Relaxed structures from a DFT study of the gas-phase protolysis Pt(CH3)2(cod) + HI → Pt(CH3)(cod)I + CH4; cod: 1,5-cyclooctadiene

They can include metastable forms and fragments. Learned potentials proposed many of the starting structures.

A free molecule (9 C, 15 H, 1 I and 1 Pt atoms, singlet), relaxed in ωB97X-D3(BJ):
26
pbc="F F F"
Pt 1.04 -0.742 -0.41
C 2.573 -0.162 -1.637
H 2.538 -0.741 -2.573
H 3.536 -0.374 -1.15
H 2.529 0.913 -1.883
C -0.164 0.837 -1.186
H 0.291 1.135 -2.136
C 0.463 1.289 -0.012
H 1.372 1.885 -0.144
C -0.235 1.447 1.333
H -1.289 1.715 1.168
H 0.211 2.303 1.861
C -0.118 0.2 2.229
H 0.847 0.232 2.758
H -0.898 0.216 3.011
C -0.17 -1.113 1.479
H 0.373 -1.944 1.941
C -0.997 -1.418 0.422
H -1.027 -2.464 0.102
C -2.077 -0.5 -0.125
H -2.923 -1.118 -0.46
H -2.468 0.131 0.686
C -1.596 0.361 -1.307
H -2.265 1.229 -1.448
H -1.661 -0.231 -2.233
I 2.115 -3.088 -0.287
